Relaxed structures: Pnma YAlO3(100) on Pca21 ZrO2(100)

2 cells of YAlO3(100) on 3 of ZrO2(100), with [001] along [001]; the film is strained by +3.2% and −1.6% in the plane and −0.5% along its normal. The learned potential PET-MAD placed the film on the substrate, for up to three pairs of terminations. DFT then relaxed up to 6 Å on each side of the interface, with the rest of the substrate held and the rest of the film rigid, and the same atoms of each slab alone.

The interface (28 Al, 168 O, 28 Y and 42 Zr atoms), relaxed in r2SCAN+rVV10:
266
Lattice="0 5.0854 0 -15.1924 0 0 0 0 50.4" pbc="T T F"
O -15.166 3.837 7.002
O -10.102 3.837 7.002
O -5.038 3.837 7.002
O -12.683 1.144 7.185
O -7.619 1.144 7.185
O -2.555 1.144 7.185
Zr -13.976 2.555 7.952
Zr -8.912 2.555 7.952
Zr -3.848 2.555 7.952
Zr -11.362 5.036 8.108
Zr -6.298 5.036 8.108
Zr -1.234 5.036 8.108
O -12.453 3.485 8.807
O -7.389 3.485 8.807
O -2.325 3.485 8.807
O -15.096 1.267 9.063
O -10.031 1.267 9.063
O -4.967 1.267 9.063
O -15.081 3.8 9.6
O -10.017 3.8 9.6
O -4.953 3.8 9.6
O -12.427 0.863 9.93
O -7.363 0.863 9.93
O -2.299 0.863 9.93
Zr -11.341 2.543 10.549
Zr -6.277 2.543 10.549
Zr -1.213 2.543 10.549
Zr -14.003 5.065 10.836
Zr -8.939 5.065 10.836
Zr -3.875 5.065 10.836
O -12.987 3.311 11.432
O -7.923 3.311 11.432
O -2.859 3.311 11.432
O -10.306 1.264 11.85
O -5.242 1.264 11.85
O -0.178 1.264 11.85
O -10.313 3.803 12.171
O -5.248 3.803 12.171
O -0.184 3.803 12.171
O -13.018 0.709 12.643
O -7.954 0.709 12.643
O -2.889 0.709 12.643
Zr -14.013 2.551 13.179
Zr -8.949 2.551 13.179
Zr -3.885 2.551 13.179
Zr -11.308 0.008 13.503
Zr -6.244 0.008 13.503
Zr -1.179 0.008 13.503
O -12.303 3.252 14.039
O -7.239 3.252 14.039
O -2.175 3.252 14.039
O -14.998 1.272 14.566
O -9.934 1.272 14.566
O -4.869 1.272 14.566
O -14.998 3.814 14.751
O -9.934 3.814 14.751
O -4.869 3.814 14.751
O -12.303 0.709 15.278
O -7.239 0.709 15.278
O -2.175 0.709 15.278
Zr -11.308 2.551 15.815
Zr -6.244 2.551 15.815
Zr -1.179 2.551 15.815
Zr -14.013 0.008 16.139
Zr -8.949 0.008 16.139
Zr -3.885 0.008 16.139
O -13.018 3.252 16.675
O -7.954 3.252 16.675
O -2.889 3.252 16.675
O -10.323 1.272 17.202
O -5.259 1.272 17.202
O -0.195 1.272 17.202
O -10.323 3.814 17.387
O -5.259 3.814 17.387
O -0.195 3.814 17.387
O -13.018 0.709 17.914
O -7.954 0.709 17.914
O -2.889 0.709 17.914
Zr -14.013 2.551 18.45
Zr -8.949 2.551 18.45
Zr -3.885 2.551 18.45
Zr -11.308 0.008 18.775
Zr -6.244 0.008 18.775
Zr -1.179 0.008 18.775
O -12.303 3.252 19.311
O -7.239 3.252 19.311
O -2.175 3.252 19.311
O -4.851 1.215 19.803
O -15.011 1.31 19.843
O -9.952 1.289 19.827
O -9.94 3.832 20.022
O -14.992 3.862 20.039
O -4.886 3.736 20.052
O -12.332 0.748 20.536
O -7.256 0.733 20.542
O -2.134 0.664 20.568
Zr -6.256 2.481 21.112
Zr -11.334 2.589 21.069
Zr -1.132 2.578 21.096
Zr -8.97 0.048 21.41
Zr -14.026 0.104 21.431
Zr -3.781 4.89 21.382
O -13.059 3.329 21.864
O -7.915 3.352 21.933
O -2.851 3.035 22.039
O -5.174 1.029 22.373
O -10.351 1.328 22.434
O -0.138 1.446 22.518
O -10.361 3.92 22.629
O -5.204 3.581 22.777
O -0.269 3.995 22.759
O -2.795 0.388 23.149
O -12.996 0.737 23.216
O -7.994 0.784 23.208
Zr -3.823 2.027 23.676
Zr -9.122 2.615 23.706
Zr -13.95 2.8 23.704
Zr -6.358 4.877 23.904
Zr -11.329 0.071 24.083
Zr -0.947 0.25 24.273
O -12.135 3.214 24.424
O -7.486 3.254 24.496
O -5.272 1.415 25.003
O -10.13 1.475 25.121
O -14.695 1.603 25.132
O -2.411 1.753 25.272
O -14.562 4.207 25.278
O -9.756 4.069 25.428
O -5.733 4.138 25.748
O -2.044 4.256 25.661
O -12.102 0.173 26.199
O -7.693 0.839 26.397
Al -13.906 0.474 26.546
Al -9.455 0.477 26.514
Y -11.524 2.975 26.491
Al -5.824 0.589 26.706
Y -7.589 3.186 26.731
Y -3.956 3.161 26.726
Y -0.453 3.001 26.85
Al -2.245 0.552 26.869
O -4.036 0.263 27.048
O -0.444 0.778 27.119
O -13.299 1.979 27.608
O -10.084 1.789 27.702
O -5.708 2.106 27.709
O -2.486 2.029 27.906
O -9.44 4.415 28.006
O -13.829 4.489 28.125
O -6.319 4.594 28.249
O -2.031 4.493 28.342
Y -11.75 0.559 28.878
O -7.896 2.6 29.133
Y -4.094 0.535 29.209
O -0.275 2.673 29.222
Al -13.597 3.019 29.217
Al -9.748 2.974 29.214
O -11.644 3.416 29.228
Al -6.046 3.043 29.305
Y -0.278 0.396 29.447
Al -2.151 3.025 29.388
O -4.154 3.402 29.404
Y -7.94 0.398 29.533
O -13.215 1.529 30.311
O -10.155 1.502 30.329
O -5.708 1.546 30.392
O -2.533 1.554 30.438
O -13.88 4.074 30.803
O -9.456 4.064 30.779
O -6.352 4.082 30.836
O -1.898 4.069 30.88
Y -11.701 2.947 31.634
Y -4.104 2.947 31.634
O -7.901 0.908 31.8
O -0.304 0.908 31.8
Al -13.598 0.486 31.909
Al -9.8 0.487 31.909
Al -6.002 0.486 31.909
Al -2.204 0.487 31.909
O -11.698 0.065 32.017
O -4.102 0.065 32.017
Y -7.899 3.111 32.181
Y -0.303 3.111 32.181
O -13.257 1.985 33.001
O -10.139 1.984 33
O -5.66 1.985 33.001
O -2.543 1.984 33
O -13.94 4.526 33.456
O -9.458 4.527 33.456
O -6.343 4.526 33.456
O -1.862 4.527 33.456
Y -11.697 0.571 34.277
Y -4.101 0.571 34.277
O -7.901 2.609 34.44
O -0.305 2.609 34.44
Al -13.598 3.03 34.549
Al -9.8 3.03 34.549
Al -6.002 3.03 34.549
Al -2.204 3.03 34.549
O -11.697 3.452 34.658
O -4.101 3.452 34.658
Y -7.903 0.404 34.823
Y -0.306 0.404 34.823
O -13.256 1.534 35.644
O -10.141 1.532 35.642
O -5.659 1.534 35.644
O -2.545 1.532 35.642
O -13.939 4.074 36.098
O -9.459 4.076 36.098
O -6.343 4.074 36.098
O -1.862 4.076 36.098
Y -11.701 2.947 36.917
Y -4.104 2.947 36.917
O -7.901 0.908 37.082
O -0.304 0.908 37.082
Al -13.598 0.486 37.192
Al -9.8 0.487 37.191
Al -6.002 0.486 37.192
Al -2.204 0.487 37.191
O -11.698 0.065 37.3
O -4.102 0.065 37.3
Y -7.899 3.111 37.464
Y -0.303 3.111 37.464
O -13.257 1.985 38.284
O -10.139 1.984 38.282
O -5.66 1.985 38.284
O -2.543 1.984 38.282
O -13.941 4.516 38.742
O -9.456 4.516 38.742
O -6.345 4.516 38.742
O -1.86 4.516 38.742
Y -11.698 0.561 39.537
Y -4.102 0.561 39.537
O -7.9 2.618 39.775
O -0.304 2.618 39.775
Al -13.573 3.038 39.856
Al -9.823 3.038 39.855
Al -5.977 3.038 39.856
Al -2.226 3.038 39.855
O -11.698 3.453 39.969
O -4.101 3.453 39.969
Y -7.901 0.355 40.139
Y -0.304 0.355 40.139
O -13.271 1.504 40.84
O -10.126 1.506 40.84
O -5.675 1.504 40.84
O -2.53 1.506 40.84
O -13.91 4.078 41.458
O -9.489 4.078 41.459
O -6.314 4.078 41.458
O -1.893 4.078 41.459
Y -11.697 2.948 42.341
Y -4.1 2.948 42.341
Al -13.495 0.59 42.377
Al -9.899 0.59 42.378
Al -5.899 0.59 42.377
Al -2.303 0.59 42.378
O -7.9 0.701 42.441
O -0.304 0.701 42.441
O -11.697 0.075 42.62
O -4.101 0.075 42.62
Y -7.9 2.88 42.759
Y -0.304 2.88 42.759
O -13.488 2.09 43.398
O -9.909 2.09 43.402
O -5.891 2.09 43.398
O -2.313 2.09 43.402

The strained slab of Pnma YAlO3(100) alone (28 Al, 84 O and 28 Y atoms), relaxed in r2SCAN+rVV10:
140
Lattice="0 5.0854 0 -15.1924 0 0 0 0 30.72" pbc="T T F"
O -13.708 3.978 6.526
O -9.691 3.978 6.526
O -6.111 3.978 6.526
O -2.095 3.978 6.526
Y -11.699 3.186 7.164
Y -4.103 3.186 7.164
O -7.901 0.898 7.293
O -0.305 0.898 7.293
O -11.7 0.285 7.469
O -4.103 0.285 7.469
Al -13.701 0.386 7.541
Al -9.697 0.386 7.541
Al -6.105 0.386 7.541
Al -2.101 0.386 7.541
Y -7.901 3.109 7.565
Y -0.305 3.109 7.565
O -13.294 1.986 8.446
O -10.105 1.986 8.446
O -5.698 1.986 8.446
O -2.508 1.986 8.446
O -13.919 4.562 9.08
O -9.48 4.561 9.08
O -6.323 4.562 9.08
O -1.884 4.561 9.08
Y -11.699 0.617 9.77
Y -4.103 0.617 9.77
O -7.901 2.616 9.939
O -0.305 2.616 9.939
Al -13.624 3.026 10.058
Al -9.775 3.026 10.059
Al -6.028 3.026 10.058
Al -2.178 3.026 10.059
O -11.699 3.44 10.113
O -4.103 3.44 10.113
Y -7.902 0.422 10.383
Y -0.305 0.422 10.383
O -13.261 1.541 11.153
O -10.138 1.54 11.152
O -5.664 1.541 11.153
O -2.542 1.541 11.152
O -13.928 4.068 11.643
O -9.469 4.068 11.643
O -6.332 4.068 11.643
O -1.872 4.068 11.643
Y -11.701 2.956 12.44
Y -4.105 2.956 12.44
O -7.901 0.918 12.605
O -0.305 0.918 12.605
Al -13.598 0.496 12.715
Al -9.801 0.496 12.715
Al -6.002 0.496 12.715
Al -2.204 0.496 12.715
O -11.699 0.075 12.823
O -4.103 0.075 12.823
Y -7.899 3.12 12.987
Y -0.303 3.12 12.987
O -13.257 1.994 13.807
O -10.14 1.993 13.806
O -5.661 1.994 13.807
O -2.544 1.993 13.806
O -13.94 4.535 14.262
O -9.459 4.536 14.262
O -6.344 4.535 14.262
O -1.862 4.536 14.262
Y -11.697 0.58 15.083
Y -4.101 0.58 15.083
O -7.901 2.618 15.246
O -0.305 2.618 15.246
Al -13.598 3.039 15.355
Al -9.8 3.04 15.355
Al -6.002 3.039 15.355
Al -2.204 3.04 15.355
O -11.698 3.462 15.464
O -4.102 3.462 15.464
Y -7.903 0.413 15.629
Y -0.307 0.413 15.629
O -13.256 1.544 16.45
O -10.141 1.542 16.448
O -5.66 1.544 16.45
O -2.545 1.542 16.448
O -13.94 4.083 16.903
O -9.459 4.085 16.904
O -6.343 4.083 16.903
O -1.863 4.085 16.904
Y -11.701 2.956 17.722
Y -4.105 2.956 17.722
O -7.901 0.918 17.888
O -0.305 0.918 17.888
Al -13.598 0.496 17.997
Al -9.801 0.496 17.997
Al -6.002 0.496 17.997
Al -2.204 0.496 17.997
O -11.699 0.075 18.106
O -4.103 0.075 18.106
Y -7.899 3.12 18.269
Y -0.303 3.12 18.269
O -13.257 1.994 19.089
O -10.14 1.993 19.088
O -5.661 1.994 19.089
O -2.544 1.993 19.088
O -13.942 4.526 19.548
O -9.456 4.526 19.548
O -6.346 4.526 19.548
O -1.86 4.526 19.548
Y -11.698 0.571 20.343
Y -4.102 0.571 20.343
O -7.9 2.627 20.581
O -0.304 2.627 20.581
Al -13.573 3.047 20.662
Al -9.823 3.047 20.66
Al -5.977 3.047 20.662
Al -2.227 3.047 20.66
O -11.698 3.463 20.775
O -4.102 3.463 20.775
Y -7.901 0.364 20.945
Y -0.305 0.364 20.945
O -13.271 1.514 21.645
O -10.127 1.515 21.646
O -5.675 1.514 21.645
O -2.531 1.515 21.646
O -13.91 4.088 22.264
O -9.489 4.088 22.264
O -6.314 4.088 22.264
O -1.893 4.088 22.264
Y -11.697 2.958 23.146
Y -4.101 2.958 23.146
Al -13.495 0.599 23.183
Al -9.899 0.6 23.184
Al -5.899 0.599 23.183
Al -2.303 0.6 23.184
O -7.901 0.71 23.247
O -0.304 0.71 23.247
O -11.697 0.084 23.426
O -4.101 0.084 23.426
Y -7.901 2.889 23.564
Y -0.304 2.889 23.564
O -13.488 2.099 24.203
O -9.909 2.099 24.207
O -5.892 2.099 24.203
O -2.313 2.099 24.207
